Relaxed crystal structures

Cr3AlC2 (P63/mmc), no spin, relaxed in r2SCAN:
{"group": "P6_3/mmc", "cell": {"a": 2.846, "c": 17.359}, "sites": [["Cr", "2a", 0, 0, 0], ["Cr", "4f", "1/3", "2/3", 0.1273], ["Al", "2b", 0, 0, 0.25], ["C", "4f", "1/3", "2/3", 0.5701]]}

V2AlC (P63/mmc), relaxed in PBEsol:
{"group": "P6_3/mmc", "cell": {"a": 2.878, "c": 13.022}, "sites": [["V", "4f", "1/3", "2/3", 0.5853], ["Al", "2c", "1/3", "2/3", 0.25], ["C", "2a", 0, 0, 0]]}
